Relaxed structures from a DFT study of the aqueous equilibrium [TiO(OH)4]²⁻ + HF ⇌ [TiOF(OH)3]²⁻ + H2O

They can include metastable forms and fragments. Learned potentials proposed many of the starting structures.

A dissolved species (1 F, 3 H, 4 O and 1 Ti atoms, charge -2, singlet), relaxed in B3LYP-D4 in a continuum of water:
9
pbc="F F F"
Ti 0.159 -0.038 0.307
F -0.671 -0.27 2.048
O -0.008 -1.999 0.175
O -0.959 1.585 0.141
O 0.173 -0.07 -1.669
O 1.739 0.419 0.719
H 0.333 -2.353 -0.659
H -1.189 1.951 1.008
H 0.424 0.776 -2.069

A dissolved species (1 F, 5 H, 5 O and 1 Ti atoms, charge -2, singlet), relaxed in B3LYP-D4 in a continuum of water:
12
pbc="F F F"
Ti 0.181 -0.319 -0.141
F 1.054 -2.022 0.076
O -0.986 1.22 -0.508
O -0.256 -0.861 -1.962
O -1.304 -1.208 0.821
O 1.849 0.51 -0.782
O 0.76 0.471 1.582
H -1.007 1.836 0.238
H -0.721 -0.196 -2.49
H -2.057 -0.615 0.95
H 2.354 0.93 -0.071
H 0.133 0.254 2.287

A dissolved species (1 F, 1 H, 3 O and 1 Ti atoms, charge -2, singlet), relaxed in B3LYP-D4 in a continuum of water:
6
pbc="F F F"
Ti 0.234 -0.114 0.369
F -1.063 -1.116 1.328
O 1.049 0.97 1.454
O -0.713 0.936 -0.943
O 1.345 -1.205 -0.397
H -0.852 0.529 -1.811

A dissolved species (1 F, 3 H, 4 O and 1 Ti atoms, charge -2, singlet), relaxed in B3LYP-D4 in a continuum of water:
9
pbc="F F F"
Ti 0.414 -0.066 -0.296
F 2.327 0.22 -0.281
O 0.748 -1.176 1.306
O -1.443 0.204 0.348
O 0.322 1.839 -0.806
O 0.198 -1.079 -1.638
H -0.055 -1.478 1.752
H -1.922 -0.618 0.524
H -0.588 2.154 -0.909

A dissolved species (1 F, 3 H, 4 O and 1 Ti atoms, charge -2, singlet), relaxed in B3LYP-D4 in a continuum of water:
9
pbc="F F F"
Ti 0.048 -0.362 -0.348
F -1.37 -1.421 -1.138
O -0.593 1.024 -1.617
O 0.59 1.226 0.725
O 1.478 -1.025 -0.963
O -0.206 -1.34 1.339
H -0.15 1.874 -1.487
H 1.053 0.976 1.537
H -0.849 -0.953 1.951

A dissolved species (1 F, 5 H, 5 O and 1 Ti atoms, charge -2, singlet), relaxed in B3LYP-D4 in a continuum of water:
12
pbc="F F F"
Ti -0.28 0.182 -0.174
F -1.55 1.628 -0.316
O -1.713 -1.162 -0.027
O -0.336 0.468 1.784
O -0.346 0.058 -2.121
O 1.241 1.451 -0.308
O 1.008 -1.281 -0.014
H -1.945 -1.379 0.887
H 0.228 -0.136 2.286
H 0.221 -0.627 -2.504
H 1.551 1.753 0.557
H 1.92 -0.957 -0.052

A dissolved species (1 F, 3 H, 4 O and 1 Ti atoms, charge -2, singlet), relaxed in B3LYP-D4 in a continuum of water:
9
pbc="F F F"
Ti 0.167 0.053 -0.157
F -0.114 1.977 0.085
O 1.399 0.232 1.377
O 0.995 0.033 -1.636
O -1.777 -0.021 -0.495
O 0.07 -1.837 0.361
H 1.556 1.162 1.596
H -2.121 0.839 -0.776
H -0.176 -2.44 -0.355

A dissolved species with 12 outer waters (1 F, 27 H, 16 O and 1 Ti atoms, charge -2, singlet), relaxed in B3LYP-D4 in a continuum of water:
45
pbc="F F F"
Ti 1.577 0.287 0.661
F 1.505 0.312 2.611
O 1.361 -1.657 0.88
O 0.437 1.915 0.794
O 0.911 0.074 -1.17
O 3.185 0.709 0.374
H 1.433 -2.157 0.047
H 0.492 2.335 1.665
H 1.261 0.725 -1.816
O -2.341 3.746 -1.43
H -2.369 2.944 -0.85
H -2.652 3.438 -2.294
O 1.053 -2.512 -1.958
H 0.136 -2.798 -1.773
H 1.032 -1.535 -1.782
O -1.651 -2.963 -1.132
H -2.297 -3.673 -1.259
H -1.554 -2.846 -0.147
O -0.7 0.344 4.147
H 0.11 0.328 3.591
H -1.429 0.171 3.515
O 2.254 -3.116 2.942
H 1.458 -3.309 3.458
H 1.926 -2.567 2.176
O 4.254 -0.668 -1.737
H 3.511 -1.2 -2.058
H 3.874 -0.164 -0.973
O -2.149 1.509 0.184
H -1.195 1.67 0.436
H -2.085 0.841 -0.546
O -1.662 -0.245 -1.839
H -1.82 -1.195 -1.65
H -0.694 -0.125 -1.624
O -1.173 -2.449 1.468
H -0.254 -2.101 1.316
H -1.711 -1.669 1.732
O 0.481 3.738 -1.176
H 0.502 3.086 -0.421
H -0.477 3.828 -1.373
O 1.768 2.118 -2.935
H 1.273 2.774 -2.376
H 1.278 2.077 -3.769
O -2.665 -0.204 2.212
H -2.578 0.461 1.477
H -3.612 -0.276 2.402

A dissolved species with 12 outer waters (1 F, 27 H, 16 O and 1 Ti atoms, charge -2, singlet), relaxed in B3LYP-D4 in a continuum of water:
45
pbc="F F F"
Ti -1.152 -0.16 -0.255
F -1.745 -0.473 1.576
O -1.576 -2.046 -0.518
O -2.11 1.529 -0.132
O -1.248 0.019 -2.206
O 0.521 0.115 0.034
H -1.475 -2.35 -1.437
H -2.121 1.874 0.782
H -0.7 0.739 -2.587
O -1.003 -2.309 -3.456
H -1.072 -1.384 -3.084
H -1.813 -2.431 -3.971
O 1.93 -0.995 2.006
H 1.428 -0.566 1.256
H 1.209 -1.41 2.538
O 2.401 0.498 -1.811
H 3.11 0.996 -1.377
H 1.728 0.33 -1.093
O -0.214 -3.895 0.92
H -0.709 -3.225 0.372
H 0.732 -3.744 0.705
O -1.471 2.791 2.43
H -1.7 3.731 2.372
H -0.554 2.732 2.061
O -0.511 3.525 -1.012
H 0.169 3.487 -0.316
H -1.144 2.803 -0.742
O 2.501 -3.224 0.482
H 3.127 -3.806 0.937
H 2.418 -2.428 1.065
O -3.792 0.247 -3.069
H -2.848 0.167 -2.762
H -3.862 -0.375 -3.807
O 0.517 2.076 -3.145
H 1.268 1.581 -2.743
H 0.204 2.668 -2.42
O -0.346 -2.176 3.105
H -0.91 -1.512 2.645
H -0.298 -2.905 2.442
O 1.019 2.481 1.294
H 0.842 1.631 0.813
H 1.658 2.222 1.996
O 2.745 1.34 3.189
H 2.483 0.448 2.844
H 2.364 1.385 4.079

A dissolved species with 12 outer waters (1 F, 29 H, 17 O and 1 Ti atoms, charge -2, singlet), relaxed in B3LYP-D4 in a continuum of water:
48
pbc="F F F"
Ti 0.149 0.332 0.009
F -0.701 0.11 1.708
O 0.399 -1.668 -0.087
O -0.652 2.151 -0.147
O 0.299 0.295 -2.005
O 1.723 0.782 0.44
H 1.346 -1.874 -0.14
H -1.623 2.183 -0.24
H 0.38 1.187 -2.384
O -2.283 -0.417 -0.627
H -2.618 -1.178 -0.094
H -2.219 -0.738 -1.554
O 0.132 -2.164 4.275
H -0.138 -2.542 3.405
H 0.176 -2.926 4.871
O -3.154 -2.498 0.941
H -3.513 -3.23 0.418
H -2.285 -2.827 1.285
O -0.575 -3.412 -1.864
H -1.264 -3.912 -1.403
H -0.231 -2.763 -1.184
O 0.095 4.238 1.307
H -0.22 3.459 0.756
H 0.063 4.998 0.707
O 2.621 3.081 1.504
H 2.349 2.208 1.114
H 1.785 3.603 1.475
O 2.203 -1.283 -2.958
H 1.472 -0.682 -2.619
H 1.791 -2.158 -3.018
O 3.365 2.696 4.101
H 4.077 3.333 4.26
H 3.099 2.848 3.157
O -0.646 -3.13 1.804
H -0.195 -2.57 1.09
H -0.363 -4.042 1.638
O 0.317 3.283 -2.366
H -0.44 3.554 -2.905
H -0.084 2.931 -1.52
O 3.547 -1.078 -0.485
H 2.974 -0.368 -0.109
H 3.176 -1.208 -1.387
O -1.571 -1.171 -3.216
H -0.843 -0.579 -2.869
H -1.294 -2.058 -2.898
O -3.555 1.949 -0.394
H -3.215 1.027 -0.521
H -3.856 2.227 -1.271

A dissolved species with 12 outer waters (1 F, 29 H, 17 O and 1 Ti atoms, charge -2, singlet), relaxed in B3LYP-D4 in a continuum of water:
48
pbc="F F F"
Ti -0.179 -0.808 0.474
F -1.084 -0.741 2.151
O -0.265 -2.796 0.745
O -0.885 0.999 0.073
O 0.142 -1.173 -1.456
O 1.434 -0.412 0.898
H 0.133 -3.282 0.003
H -1.663 1.287 0.592
H 0.963 -0.744 -1.758
O -2.664 -1.24 -0.353
H -2.843 -2.19 -0.194
H -2.607 -1.124 -1.324
O 0.71 3.066 0.361
H 1.429 2.757 0.96
H 0.12 2.253 0.264
O 2.761 0.265 -1.461
H 2.376 1.124 -1.738
H 2.374 0.089 -0.571
O 0.563 -3.751 -1.974
H 0.387 -2.773 -1.864
H -0.268 -4.115 -2.312
O -1.336 2.042 -2.362
H -1.21 1.644 -1.455
H -0.432 2.325 -2.595
O 1.186 -3.6 2.89
H 1.992 -3.058 2.759
H 0.612 -3.327 2.125
O -2.982 2.247 1.553
H -3.699 2.472 0.942
H -2.436 3.069 1.617
O 3.311 -1.861 2.144
H 2.634 -1.307 1.666
H 3.655 -1.282 2.841
O 2.535 1.766 2.004
H 2.153 0.928 1.621
H 3.45 1.79 1.688
O -2.695 -3.833 0.692
H -1.747 -3.502 0.76
H -2.651 -4.607 0.113
O 1.502 2.689 -2.212
H 1.285 2.959 -1.282
H 2.039 3.408 -2.576
O -1.91 -0.643 -3.063
H -1.859 0.335 -3.012
H -1.094 -0.905 -2.551
O -1.243 4.395 1.732
H -0.482 4 1.231
H -1.509 5.17 1.215
